Relaxed structures from a DFT study of interstitial O in amorphous In-Zn oxide (In:Zn = 5:1)

They can include metastable forms and reference structures, such as a clean host or a free molecule. Learned potentials proposed many of the starting structures, and made any amorphous part.

A periodic cell (In60O103Zn12), relaxed in r2SCAN:
175
Lattice="13.2377 0 0 0 13.2377 0 0 0 13.2377" pbc="T T T"
O 9.273 1.719 0.03
O 11.933 4.278 0.067
In 3.045 5.633 0.113
O 10.989 7.293 0.06
In 3.175 12.799 0.131
In 5.745 8.252 0.326
O 11.963 0.827 0.421
O 5.069 11.869 0.416
In 6.997 12.897 0.714
O 6.591 1.633 0.841
O 3.644 8.847 0.778
In 12.523 6.162 0.949
In 8.938 7.074 0.907
In 12.842 2.645 1.018
In 11.682 9.327 0.995
O 8.949 11.873 1.033
O 3.622 1.289 1.111
Zn 0.848 11.163 1.248
In 10.176 0.386 1.344
O 4.191 3.952 1.283
O 7.513 4.243 1.291
In 5.734 5.324 1.782
O 1.966 6.201 1.837
O 9.521 9.044 1.928
O 6.295 9.558 1.858
O 7.163 6.963 2.147
O 2.669 11.661 2.129
O 12.461 10.848 2.215
O 1.169 2.813 2.398
O 12.104 7.892 2.428
In 4.738 10.989 2.373
In 2.923 7.985 2.545
O 6.751 12.003 2.65
In 7.232 2.751 2.677
O 9.762 6.182 2.701
In 8.255 10.558 2.749
In 3.489 2.43 2.764
O 11.545 2.583 2.764
O 12.73 5.359 2.856
O 8.239 0.979 3.115
O 4.517 6.688 3.063
O 10.89 0.045 3.225
In 10.848 4.479 3.281
In 1.462 4.696 3.383
In 5.985 8.244 3.518
O 5.467 1.869 3.619
O 6.294 4.532 3.699
In 10.324 8.286 3.692
O 1.545 8.88 3.78
O 4.201 9.389 3.768
In 8.013 5.735 3.895
In 13.223 1.692 3.965
O 8.942 3.621 3.973
In 0.074 7.458 4.038
In 11.834 11.633 3.995
In 2.519 12.518 4.064
In 6.527 0.142 4.233
O 2.455 1.324 4.262
In 9.871 1.588 4.251
O 3.361 4.021 4.27
O 9.854 10.55 4.251
O 4.684 12.174 4.26
O 0.268 12.947 4.498
O 7.125 9.713 4.648
O 1.408 6.172 4.829
In 4.68 5.657 4.978
O 0.652 3.384 5.067
O 6.471 6.925 5.083
O 9.096 7.26 5.071
O 11.029 4.921 5.288
O 11.743 8.098 5.254
Zn 5.409 2.711 5.356
Zn 5.649 10.901 5.446
O 11.578 2.026 5.453
In 2.788 9.339 5.467
O 2.131 11.315 5.666
O 9.533 0.188 5.871
O 7.174 1.947 5.914
In 2.441 2.722 5.917
O 7.092 12.235 6.002
O 12.035 11.179 6.075
O 3.617 7.211 6.206
In 7.654 8.319 6.21
In 9.187 11.34 6.168
In 12.387 3.858 6.378
O 5.668 4.398 6.39
In 10.548 6.494 6.428
O 4.229 1.985 6.74
O 4.587 9.939 6.7
In 0.587 12.319 6.718
O 1.086 8.554 6.775
In 7.807 3.713 6.86
In 1.727 6.226 6.87
In 12.319 9.34 6.953
In 10.798 1.183 7.199
O 2.656 4.379 7.228
O 9.116 9.499 7.152
O 1.426 1.114 7.255
O 8.822 5.466 7.346
O 12.879 5.636 7.301
In 7.764 0.581 7.372
Zn 4.825 8.05 7.468
O 9.132 2.311 7.92
O 11.268 7.702 7.907
Zn 3.257 0.824 7.982
O 6.663 7.776 7.958
O 12.259 0.042 8.13
O 11.84 2.862 8.134
In 4.529 3.831 8.152
O 9.15 12.328 8.232
O 1.202 11.024 8.314
Zn 4.574 10.836 8.439
In 1.856 8.991 8.692
O 6.761 3.99 8.768
In 7.42 6.029 8.863
O 1.406 6.862 8.947
O 11.59 10.179 8.944
In 0.206 1.74 8.955
O 3.899 8.875 9.05
O 3.65 12.492 9.026
In 9.943 8.906 9.069
In 12.548 6.479 9.198
O 6.843 0.773 9.37
O 3.899 2.211 9.397
Zn 10.321 3.345 9.373
O 4.233 5.449 9.507
In 11.166 12.132 9.504
O 5.995 11.27 9.684
O 1.103 3.524 9.895
O 8.953 7.205 9.905
Zn 4.938 0.549 9.969
In 7.904 12.104 9.988
Zn 7.234 2.601 10.065
O 11.323 4.959 10.169
In 1.803 11.791 10.176
O 1.377 0.636 10.344
In 2.3 5.425 10.253
Zn 4.513 7.573 10.397
O 8.661 10.019 10.396
O 11.674 7.883 10.546
O 6.303 6.623 10.556
O 1.264 9.513 10.588
O 11.865 1.816 10.724
O 9.035 2.935 10.787
O 12.818 11.867 10.834
In 7.408 8.366 10.878
O 9.761 12.721 10.934
In 2.544 2.304 11.082
In 12.532 9.745 11.226
Zn 5.317 5.025 11.256
In 12.735 3.737 11.393
O 0.48 5.704 11.438
In 10.376 6.428 11.425
Zn 10.055 1.331 11.531
O 3.026 7.125 11.595
O 5.5 9.013 11.619
In 5.26 11.083 11.636
O 6.309 3.396 11.73
O 3.159 11.083 11.724
O 4.13 0.895 11.765
O 3.362 4.18 11.828
In 13.127 0.401 12.008
O 7.262 11.858 12.076
In 2.34 9.033 12.35
O 0.833 2.388 12.489
O 10.955 10.201 12.518
In 8.973 10.609 12.526
O 8.862 5.624 12.556
In 8.29 3.571 12.747
O 0.886 6.139 12.781
O 7.978 8.609 12.882
In 4.932 2.428 13.121
O 1.187 12.501 13.147
O 5.143 6.256 13.22
O 0.436 9.482 13.228

A periodic cell (In60O103Zn12), relaxed in HSE06:
175
Lattice="13.2377 0 0 0 13.2377 0 0 0 13.2377" pbc="T T T"
O 9.314 1.739 0.041
O 5.126 6.277 0.028
O 11.961 4.258 0.066
In 3.055 5.628 0.122
O 10.992 7.292 0.059
In 3.184 12.819 0.141
In 5.688 8.257 0.329
O 11.999 0.816 0.413
O 5.055 11.853 0.407
In 6.996 12.85 0.715
O 3.604 8.854 0.783
O 6.613 1.576 0.851
In 12.499 6.144 0.937
In 8.946 7.07 0.914
In 12.875 2.636 1.014
In 11.697 9.337 1.005
O 8.962 11.87 1.025
O 3.666 1.273 1.147
Zn 0.839 11.19 1.237
In 10.21 0.371 1.306
O 4.225 3.932 1.278
O 7.477 4.203 1.266
In 5.745 5.318 1.791
O 6.264 9.524 1.848
O 2.022 6.178 1.86
O 9.527 9.047 1.958
O 2.666 11.668 2.126
O 7.199 6.935 2.168
O 12.459 10.858 2.224
O 1.19 2.822 2.401
O 12.113 7.893 2.419
In 4.72 10.959 2.36
In 2.95 7.962 2.554
O 6.756 11.955 2.634
In 7.237 2.736 2.676
O 9.79 6.168 2.692
In 3.505 2.441 2.774
O 11.596 2.574 2.75
O 12.736 5.355 2.831
In 8.291 10.57 2.772
O 4.545 6.682 3.073
O 10.835 0.034 3.205
O 8.187 0.967 3.179
In 10.874 4.455 3.28
In 1.464 4.699 3.382
In 6.004 8.234 3.51
O 5.475 1.875 3.646
O 6.323 4.522 3.7
In 10.332 8.242 3.68
O 1.573 8.834 3.789
O 4.213 9.374 3.773
O 8.981 3.599 3.886
In 8.035 5.716 3.873
In 13.217 1.71 3.962
In 0.075 7.458 4.025
In 11.827 11.658 3.996
In 2.514 12.534 4.043
In 6.487 0.114 4.191
O 4.674 12.155 4.218
O 2.483 1.327 4.262
In 9.846 1.565 4.253
O 3.36 4.037 4.265
O 9.849 10.581 4.278
O 0.262 12.976 4.466
O 7.128 9.704 4.649
O 1.334 6.139 4.852
In 4.703 5.655 4.981
O 0.65 3.367 5.072
O 6.488 6.916 5.062
O 9.105 7.239 5.062
O 11.742 8.088 5.236
O 11.022 4.916 5.284
O 11.548 2.049 5.431
Zn 5.444 2.71 5.389
Zn 5.634 10.888 5.425
In 2.781 9.35 5.463
O 2.129 11.325 5.631
O 9.542 0.184 5.897
In 2.448 2.729 5.898
O 7.203 2.002 5.989
O 12.127 11.161 6.042
O 7.061 12.269 5.973
O 3.599 7.202 6.191
In 7.659 8.294 6.191
In 9.098 11.346 6.159
In 12.395 3.874 6.365
O 5.652 4.414 6.415
In 10.546 6.484 6.423
O 4.213 2.007 6.743
O 4.563 9.956 6.699
In 0.61 12.31 6.717
O 1.08 8.573 6.793
In 1.718 6.229 6.87
In 12.304 9.331 6.927
In 7.807 3.721 6.951
O 9.078 9.502 7.139
In 10.812 1.212 7.183
O 2.624 4.378 7.217
O 1.415 1.1 7.256
O 12.853 5.651 7.296
In 7.777 0.588 7.384
O 8.812 5.479 7.356
Zn 4.801 8.065 7.454
O 11.238 7.717 7.888
O 6.644 7.758 7.914
Zn 3.243 0.846 7.989
O 9.164 2.309 7.96
O 12.236 0.053 8.127
O 11.877 2.871 8.113
In 4.489 3.847 8.141
O 9.067 12.288 8.216
O 1.241 11.043 8.323
Zn 4.56 10.849 8.448
In 1.839 8.996 8.703
O 6.753 4.027 8.808
In 7.407 6.061 8.861
O 1.379 6.858 8.948
O 11.556 10.188 8.916
In 0.211 1.744 8.952
O 3.878 8.874 9.043
In 9.91 8.926 9.044
O 3.654 12.517 9.033
In 12.524 6.498 9.177
O 6.847 0.78 9.377
O 3.896 2.231 9.4
Zn 10.367 3.333 9.4
O 4.203 5.445 9.502
In 11.167 12.133 9.489
O 5.976 11.29 9.706
O 1.108 3.53 9.909
O 8.947 7.217 9.907
Zn 4.935 0.568 9.972
In 7.892 12.092 9.994
Zn 7.246 2.606 10.075
O 11.346 4.98 10.182
In 1.811 11.805 10.179
O 1.376 0.646 10.338
In 2.286 5.453 10.274
Zn 4.506 7.591 10.407
O 8.646 10 10.411
O 11.672 7.892 10.534
O 6.289 6.628 10.555
O 1.237 9.512 10.588
O 11.871 1.851 10.719
O 9.041 2.949 10.803
O 12.807 11.872 10.829
In 7.424 8.336 10.926
O 9.758 12.744 10.879
In 2.55 2.323 11.081
Zn 5.301 4.984 11.205
In 12.518 9.755 11.229
In 12.758 3.746 11.399
In 10.382 6.444 11.419
Zn 10.054 1.337 11.522
O 0.498 5.71 11.49
O 3.018 7.147 11.606
O 5.52 9.013 11.63
In 5.253 11.068 11.64
O 6.311 3.387 11.746
O 3.158 11.069 11.704
O 4.118 0.929 11.781
O 3.347 4.209 11.825
In 13.144 0.409 11.992
O 7.268 11.826 12.087
In 2.315 9.044 12.348
O 0.846 2.382 12.483
O 10.946 10.188 12.53
In 8.965 10.577 12.54
O 8.893 5.627 12.567
In 8.31 3.58 12.745
O 0.891 6.117 12.81
O 7.993 8.601 12.905
O 1.212 12.513 13.122
In 4.972 2.404 13.151
O 0.42 9.503 13.216

A periodic cell (In60O102Zn12), relaxed in r2SCAN:
174
Lattice="13.2377 0 0 0 13.2377 0 0 0 13.2377" pbc="T T T"
O 0.466 9.425 0.029
O 9.212 1.709 0.086
O 11.959 4.218 0.12
In 3.035 5.51 0.051
In 3.162 12.81 0.115
O 11.248 7.201 0.171
O 11.867 0.81 0.344
In 5.749 8.219 0.36
O 5.049 11.88 0.437
In 12.941 6.04 0.71
In 6.978 12.925 0.72
O 3.666 8.9 0.808
O 6.516 1.642 0.877
In 12.837 2.549 1.025
In 8.976 7.105 0.963
In 11.715 9.26 1.029
O 8.933 11.879 1.045
O 3.569 1.329 1.055
O 4.147 3.967 1.316
O 7.494 4.256 1.284
Zn 0.838 11.165 1.267
In 10.135 0.382 1.407
O 1.809 6.254 1.607
In 5.705 5.321 1.777
O 6.27 9.571 1.865
O 9.475 9.037 1.952
O 7.092 6.981 2.111
O 12.399 10.938 2.145
O 2.642 11.672 2.146
O 1.151 2.803 2.399
In 4.704 10.982 2.375
In 2.853 7.983 2.504
O 6.722 12.018 2.647
In 7.225 2.752 2.666
O 9.694 6.196 2.72
O 11.991 8.098 2.67
In 8.19 10.539 2.717
In 3.475 2.411 2.753
O 11.553 2.62 2.773
O 12.755 5.469 2.755
O 4.418 6.667 3.046
O 8.249 0.976 3.109
In 10.876 4.556 3.164
O 10.951 0.115 3.265
In 1.399 4.674 3.389
In 5.922 8.23 3.507
O 5.457 1.868 3.626
O 6.272 4.533 3.698
In 10.276 8.421 3.803
O 1.511 8.825 3.801
O 4.155 9.378 3.766
O 8.959 3.638 3.925
In 7.995 5.728 3.9
In 13.175 1.668 3.981
In 11.826 11.627 3.987
In 13.235 7.425 4.103
In 2.507 12.498 4.096
In 6.514 0.141 4.232
O 2.435 1.306 4.249
O 3.314 4.019 4.247
O 9.814 10.603 4.238
In 9.849 1.644 4.269
O 4.667 12.164 4.274
O 0.256 12.929 4.534
O 7.08 9.704 4.626
O 1.399 6.155 4.822
In 4.644 5.633 4.971
O 0.623 3.37 5.057
O 6.424 6.914 5.063
O 9.056 7.282 5.085
O 11.083 5.009 5.186
Zn 5.412 2.71 5.366
O 11.72 8.125 5.388
O 11.55 2.044 5.479
In 2.771 9.299 5.472
Zn 5.633 10.899 5.456
O 2.106 11.277 5.689
O 9.521 0.214 5.886
O 7.185 1.969 5.909
In 2.422 2.707 5.896
O 7.084 12.243 6.004
O 11.978 11.168 6.092
O 3.606 7.187 6.229
In 7.591 8.324 6.19
In 9.197 11.373 6.167
In 12.338 3.878 6.336
O 5.635 4.393 6.413
In 10.539 6.518 6.412
O 4.207 1.967 6.712
O 4.594 9.909 6.717
In 0.549 12.311 6.722
O 1.092 8.484 6.818
In 7.794 3.707 6.914
In 1.723 6.202 6.883
In 12.343 9.36 7.048
O 9.042 9.529 7.121
O 1.393 1.111 7.248
In 10.779 1.207 7.231
O 2.635 4.353 7.217
O 8.83 5.465 7.333
O 12.856 5.655 7.251
In 7.766 0.589 7.37
Zn 4.821 8.019 7.491
Zn 3.244 0.809 7.952
O 9.114 2.295 7.96
O 11.189 7.698 7.971
O 6.671 7.758 7.963
O 11.857 2.903 8.133
O 12.231 0.052 8.157
In 4.49 3.827 8.176
O 1.039 10.928 8.295
O 9.155 12.316 8.261
Zn 4.543 10.809 8.453
In 1.851 8.926 8.731
O 6.754 4.014 8.804
In 7.476 6.037 8.879
O 3.525 12.428 8.95
In 0.201 1.76 8.958
O 1.364 6.801 9.019
In 9.808 8.948 9.01
O 11.514 10.137 9.022
In 12.497 6.45 9.136
O 3.899 8.846 9.077
O 6.87 0.793 9.355
O 3.923 2.14 9.366
Zn 10.496 3.273 9.546
In 11.137 12.123 9.516
O 4.153 5.434 9.566
O 5.877 11.482 9.726
Zn 4.949 0.406 9.93
O 1.156 3.544 9.947
O 9.01 7.208 9.963
In 7.884 12.142 10.013
Zn 7.302 2.597 10.064
In 1.759 11.754 10.133
O 1.355 0.611 10.312
O 11.476 4.959 10.297
In 2.235 5.447 10.399
Zn 4.511 7.535 10.439
O 8.569 10.028 10.392
O 6.311 6.594 10.553
O 11.889 7.771 10.647
O 1.282 9.54 10.604
O 11.869 1.877 10.72
O 9.092 2.937 10.832
O 12.793 11.841 10.839
In 7.443 8.299 10.964
O 9.76 12.698 10.994
In 2.589 2.228 11.055
Zn 5.354 4.957 11.204
In 12.533 9.711 11.234
In 12.896 3.768 11.499
In 10.499 6.454 11.52
Zn 10.096 1.312 11.637
O 2.994 7.149 11.647
O 5.519 8.996 11.638
O 4.161 0.824 11.735
O 6.389 3.377 11.728
O 3.163 11.088 11.713
In 5.264 11.066 11.691
O 3.554 3.997 11.856
In 13.127 0.37 11.994
O 7.255 11.863 12.097
O 0.959 5.413 12.211
In 2.381 9.096 12.37
O 0.875 2.27 12.513
O 10.931 10.054 12.519
In 8.998 10.65 12.519
O 8.938 5.68 12.6
In 8.323 3.608 12.758
O 8.011 8.62 12.926
In 4.909 2.455 13.076
O 1.177 12.466 13.136
O 5.112 6.24 13.208

A periodic cell (In60O103Zn12, charge -1, net moment 1 μB), relaxed in r2SCAN:
175
Lattice="13.2377 0 0 0 13.2377 0 0 0 13.2377" pbc="T T T"
O 1.11 12.844 0.003
O 11.787 1.04 0.087
O 12.035 4.357 0.093
In 3.136 12.858 0.072
O 11.244 7.314 0.308
In 5.735 8.275 0.27
O 9.14 1.042 0.361
In 2.431 4.248 0.355
O 5.012 11.974 0.423
In 13.075 6.2 0.644
O 1.059 7.961 0.706
O 3.75 9.042 0.805
In 7.376 13.083 0.777
O 3.501 1.426 0.938
O 6.529 1.7 0.882
In 12.88 2.627 0.956
In 8.989 7.134 1.013
In 11.638 9.373 1.033
O 9.058 11.617 1.107
Zn 0.713 11.422 1.2
O 4.343 3.849 1.321
O 7.577 4.321 1.29
In 10.608 13.085 1.351
In 5.696 5.382 1.716
O 1.962 5.846 1.67
O 6.288 9.523 1.831
O 12.051 11.454 1.775
O 1.435 3.206 1.947
O 9.51 8.978 2.016
O 2.526 11.659 2.073
O 7.174 6.949 2.215
In 2.759 7.768 2.164
In 4.647 10.927 2.223
O 6.732 12.001 2.536
In 7.214 2.773 2.635
In 3.555 2.376 2.745
In 8.134 10.463 2.694
O 11.863 2.737 2.761
O 12.706 5.81 2.751
O 9.801 6.28 2.781
O 4.42 6.692 2.99
In 10.954 4.599 3.149
O 12.109 9.096 3.063
O 8.1 0.955 3.21
O 11.073 0.187 3.353
In 1.348 4.713 3.429
In 5.894 8.21 3.477
O 5.447 1.892 3.647
O 9.055 3.6 3.713
O 6.304 4.538 3.675
O 1.718 8.627 3.723
In 8.035 5.732 3.87
In 10.253 8.449 3.903
O 4.307 9.521 3.859
In 11.815 11.419 3.921
O 2.185 1.297 3.991
In 13 1.457 4.049
In 13.23 7.546 4.023
In 2.463 12.463 4.027
In 6.41 0.081 4.142
O 4.596 12.203 4.117
In 9.748 1.601 4.238
O 3.301 4.005 4.233
O 9.772 10.647 4.244
O 0.241 12.726 4.485
O 7.128 9.693 4.589
O 0.576 3.26 4.926
In 4.66 5.59 4.931
O 1.152 6.087 4.925
O 6.396 6.904 5.058
O 10.984 4.919 5.208
O 9.059 7.238 5.151
Zn 5.511 10.82 5.243
Zn 5.483 2.686 5.419
O 11.724 8.007 5.427
In 2.827 9.226 5.414
O 11.463 2.043 5.45
O 2.157 11.219 5.647
In 2.41 2.648 5.777
O 9.471 0.231 5.913
O 7.293 2.093 5.979
O 6.987 12.276 5.967
O 12.027 11.049 6.054
In 9.044 11.394 6.115
O 3.607 7.118 6.207
In 7.564 8.31 6.161
In 12.369 3.867 6.268
O 4.143 1.688 6.39
O 5.595 4.367 6.454
In 10.599 6.472 6.461
O 4.662 9.891 6.677
In 0.555 12.211 6.675
O 1.14 8.443 6.822
In 1.71 6.163 6.899
In 7.872 3.739 7.042
O 1.374 1.054 7.13
In 12.395 9.301 7.071
O 9.014 9.544 7.063
In 10.764 1.224 7.23
O 2.62 4.273 7.151
O 12.778 5.635 7.266
In 7.741 0.592 7.355
O 8.893 5.488 7.418
Zn 4.828 8.009 7.432
Zn 3.27 0.709 7.769
O 6.675 7.76 7.941
O 11.206 7.732 8.03
O 12.229 0.04 8.097
O 9.175 2.312 8.127
O 11.886 2.907 8.064
In 4.462 3.923 8.205
O 9.094 12.302 8.245
O 0.967 10.853 8.269
Zn 4.566 10.811 8.399
In 0.248 1.801 8.845
In 1.858 8.869 8.772
O 3.467 12.384 8.849
O 6.817 4.068 8.858
In 7.509 6.091 8.913
In 9.741 9.015 8.942
O 1.376 6.75 9.013
O 3.917 8.913 8.983
O 3.981 2.095 9.149
O 11.475 10.147 9.1
In 12.501 6.409 9.155
O 6.897 0.849 9.335
In 11.131 12.17 9.486
Zn 10.504 3.163 9.61
O 4.174 5.389 9.665
O 5.824 11.615 9.739
Zn 4.962 0.357 9.82
O 1.192 3.56 9.863
O 9.072 7.271 9.985
In 7.879 12.2 10.036
Zn 7.33 2.619 10.095
In 1.743 11.744 10.073
O 1.389 0.64 10.22
O 11.408 4.953 10.303
O 8.514 10.074 10.344
Zn 4.593 7.754 10.415
O 6.308 6.701 10.505
O 11.918 1.94 10.627
In 2.335 5.633 10.577
O 1.243 9.575 10.605
In 2.671 2.246 10.835
O 12.106 7.682 10.767
O 12.81 11.918 10.809
In 7.488 8.325 10.984
O 9.782 12.721 10.966
O 9.121 2.827 11.065
In 12.47 9.773 11.137
In 12.908 3.816 11.402
Zn 5.314 5.163 11.419
O 3.047 7.415 11.464
O 4.192 0.83 11.609
In 10.575 6.545 11.578
O 5.596 9.149 11.587
O 6.389 3.48 11.688
O 3.083 11.173 11.73
In 5.24 11.197 11.73
In 13.17 0.511 11.848
Zn 10.07 1.22 11.896
O 3.576 3.859 11.892
O 7.287 11.94 12.131
O 1.035 5.337 12.201
In 2.281 9.109 12.436
O 10.857 9.976 12.419
O 0.973 2.446 12.469
In 8.944 10.621 12.487
O 8.967 5.796 12.58
In 8.243 3.81 12.703
O 8.03 8.639 12.944
In 4.987 2.376 12.975
O 5.397 6.288 13.107
O 0.312 9.894 13.196

A periodic cell (In60O103Zn12, charge -1, net moment 1 μB), relaxed in HSE06:
175
Lattice="13.2377 0 0 0 13.2377 0 0 0 13.2377" pbc="T T T"
O 11.825 1.014 0.109
O 12.066 4.346 0.067
In 3.151 12.867 0.071
O 11.248 7.308 0.283
In 5.709 8.261 0.276
O 9.179 0.974 0.383
In 2.463 4.285 0.375
O 4.981 11.93 0.417
In 13.062 6.179 0.642
O 1.053 7.938 0.687
O 3.725 9.01 0.796
In 7.417 13.074 0.785
O 6.541 1.671 0.889
In 12.904 2.63 0.94
O 3.547 1.396 0.984
In 8.997 7.132 1.024
In 11.656 9.359 1.027
O 9.078 11.582 1.129
Zn 0.722 11.412 1.186
O 4.36 3.846 1.341
O 7.566 4.299 1.273
In 10.64 13.049 1.353
In 5.709 5.378 1.714
O 1.959 5.856 1.684
O 6.267 9.508 1.827
O 12.073 11.439 1.832
O 1.458 3.217 1.926
O 9.488 8.962 2.044
O 2.523 11.656 2.083
O 7.173 6.945 2.204
In 2.764 7.755 2.167
In 4.633 10.915 2.219
O 6.738 11.988 2.516
In 7.219 2.766 2.627
O 11.907 2.746 2.739
O 12.7 5.771 2.73
O 9.787 6.217 2.748
In 8.123 10.45 2.695
In 3.579 2.386 2.761
O 4.431 6.687 2.981
O 12.1 9.01 3.018
O 8.074 0.953 3.23
In 10.948 4.567 3.161
O 11.045 0.201 3.356
In 1.345 4.698 3.423
In 5.89 8.205 3.467
O 5.461 1.904 3.683
O 9.064 3.565 3.699
O 6.325 4.538 3.671
O 1.715 8.563 3.731
In 8.036 5.734 3.843
O 4.301 9.509 3.848
In 10.26 8.489 3.914
O 2.245 1.306 4.012
In 13.212 7.502 3.991
In 11.803 11.483 3.956
In 2.458 12.483 4.008
In 6.386 0.067 4.107
In 12.951 1.477 4.064
O 4.59 12.192 4.093
O 3.291 4.026 4.231
In 9.707 1.579 4.263
O 9.782 10.659 4.27
O 0.235 12.783 4.496
O 7.126 9.691 4.586
O 0.569 3.237 4.927
In 4.668 5.596 4.928
O 1.078 6.042 4.935
O 6.399 6.907 5.029
O 9.069 7.242 5.112
O 10.997 4.921 5.205
Zn 5.496 10.812 5.233
O 11.421 2.08 5.438
O 11.724 7.996 5.404
In 2.81 9.233 5.392
Zn 5.525 2.708 5.452
O 2.136 11.216 5.593
In 2.409 2.659 5.763
O 9.483 0.22 5.942
O 6.972 12.306 5.943
O 7.324 2.123 6.048
O 12.11 11.031 6.035
In 7.576 8.289 6.136
In 8.97 11.391 6.118
O 3.577 7.127 6.181
In 12.389 3.892 6.266
In 10.592 6.473 6.441
O 4.145 1.802 6.47
O 5.554 4.402 6.477
O 4.625 9.914 6.669
In 0.591 12.206 6.683
O 1.124 8.468 6.84
In 1.686 6.185 6.886
In 12.372 9.273 7.028
O 1.38 1.041 7.141
In 7.937 3.733 7.107
O 2.547 4.284 7.144
O 8.996 9.537 7.054
In 10.788 1.246 7.219
O 12.75 5.657 7.272
In 7.751 0.586 7.375
O 8.883 5.52 7.389
Zn 4.8 8.034 7.405
Zn 3.261 0.751 7.804
O 6.65 7.751 7.884
O 11.937 2.905 8.042
O 11.185 7.748 8.001
O 12.215 0.044 8.09
O 9.23 2.311 8.162
In 4.384 3.901 8.166
O 9.015 12.259 8.229
O 1.052 10.904 8.289
Zn 4.559 10.824 8.409
In 1.843 8.895 8.778
In 0.264 1.799 8.851
O 6.879 4.094 8.878
In 7.485 6.119 8.88
In 9.733 9.029 8.935
O 3.509 12.419 8.867
O 1.354 6.767 9.009
O 3.898 8.922 8.972
In 12.481 6.441 9.146
O 11.464 10.162 9.082
O 3.975 2.112 9.188
O 6.906 0.847 9.345
In 11.142 12.176 9.476
Zn 10.535 3.149 9.636
O 4.145 5.329 9.669
Zn 4.969 0.365 9.843
O 5.84 11.601 9.771
O 1.208 3.551 9.874
O 9.054 7.277 9.957
Zn 7.335 2.622 10.108
In 1.77 11.762 10.093
In 7.882 12.181 10.052
O 1.397 0.644 10.223
O 11.437 4.974 10.311
Zn 4.595 7.803 10.421
O 8.526 10.051 10.374
O 6.288 6.721 10.476
O 11.942 1.961 10.626
In 2.323 5.658 10.56
O 1.217 9.573 10.607
O 12.049 7.723 10.73
O 12.805 11.928 10.801
In 2.672 2.254 10.862
O 9.781 12.769 10.898
In 7.504 8.295 11.008
O 9.126 2.841 11.105
In 12.459 9.797 11.14
In 12.939 3.816 11.395
Zn 5.296 5.152 11.394
O 3.043 7.427 11.446
O 4.189 0.835 11.636
In 10.577 6.549 11.565
O 5.623 9.143 11.61
O 6.384 3.479 11.697
O 3.1 11.142 11.703
In 5.252 11.18 11.741
In 13.18 0.51 11.847
Zn 10.054 1.217 11.909
O 3.588 3.828 11.94
O 1.065 5.333 12.203
O 7.309 11.92 12.156
In 2.27 9.107 12.421
O 10.871 10.024 12.45
O 0.97 2.422 12.46
In 8.931 10.576 12.523
O 8.966 5.832 12.567
In 8.219 3.88 12.671
In 4.995 2.367 13.002
O 8.043 8.622 12.954
O 5.408 6.281 13.107
O 0.311 9.857 13.203
O 1.143 12.791 13.181
